Relaxed point defects in PdV2O6 (C2/c)

Each is one defect in a periodic cell, named by the atoms that it adds and removes. Nearby atoms may have rearranged, and its site needn't be the most stable one. Unless it was free, the lattice is the bulk crystal's, which may come from another functional.

One O vacancy (O47Pd8V16), relaxed in r2SCANh:
71
Lattice="0.694 -8.4422 -5.8594 0 -16.8843 0 -10.0911 8.4422 -0.0091" pbc="T T T"
O -0.761 -20.617 -5.655
O -5.488 -16.985 -5.592
O -0.81 -12.444 -5.611
O -5.735 -8.702 -5.557
O -3.236 -18.99 -4.486
V -2.481 -17.515 -4.513
V -7.678 -13.821 -4.537
O -3.372 -10.759 -4.468
O -8.209 -9.475 -4.456
V -2.608 -9.253 -4.52
V -7.413 -5.228 -4.512
O -2.976 -4.938 -4.468
O -6.052 -13.888 -4.359
O -3.061 -13.584 -4.436
Pd -4.607 -12.333 -4.397
O -6.178 -11.156 -4.354
Pd -9.472 -7.96 -4.377
O -7.86 -6.816 -4.434
O -0.541 -6.115 -4.369
Pd -4.497 -3.656 -4.412
O -6.126 -2.534 -4.368
O -7.898 -0.525 -4.438
Pd -9.06 1.101 -4.425
O -0.852 -17.731 -4.306
O -0.673 -14.876 -4.29
V -1.419 -13.4 -4.258
V -6.565 -9.546 -4.256
O -1.031 -9.395 -4.35
O -5.769 -5.183 -4.336
V -1.345 -4.69 -4.284
V -6.317 -0.882 -4.238
O -8.322 -12.932 -3.203
O -8.235 -4.422 -3.165
O -3.044 -16.576 -3.131
O -3.165 -8.23 -3.149
O -1.126 -12.602 -2.702
O -6.121 -8.908 -2.668
O -1.073 -3.996 -2.671
O -5.886 -0.327 -2.606
V -7.982 -12.118 -1.615
O -3.561 -11.72 -1.569
O -8.636 -10.608 -1.558
O -1.433 -10.092 -1.564
V -2.641 -7.512 -1.642
O -3.139 -5.926 -1.593
V -7.983 -3.696 -1.582
O -8.652 -2.193 -1.553
Pd -9.853 -0.592 -1.576
O -8.265 0.618 -1.573
V -2.678 -15.985 -1.497
O -6.344 -12.016 -1.47
O -0.975 -7.477 -1.532
O -5.995 -6.38 -1.481
Pd -4.772 -4.82 -1.495
O -3.553 -3.259 -1.531
O -3.176 -14.402 -1.42
Pd -4.791 -13.27 -1.431
V -1.909 -11.673 -1.416
Pd -9.862 -9.036 -1.373
O -8.291 -7.786 -1.367
O -6.352 -3.596 -1.361
O -1.024 -15.956 -1.257
V -6.638 -7.89 -1.323
V -1.906 -3.265 -1.31
O -1.412 -1.685 -1.335
V -6.64 0.543 -1.269
O -6.034 2.08 -1.259
O -3.538 0.026 -0.251
O -3.369 -8.286 -0.228
O -8.683 -4.68 -0.229
O -8.579 3.851 -0.241
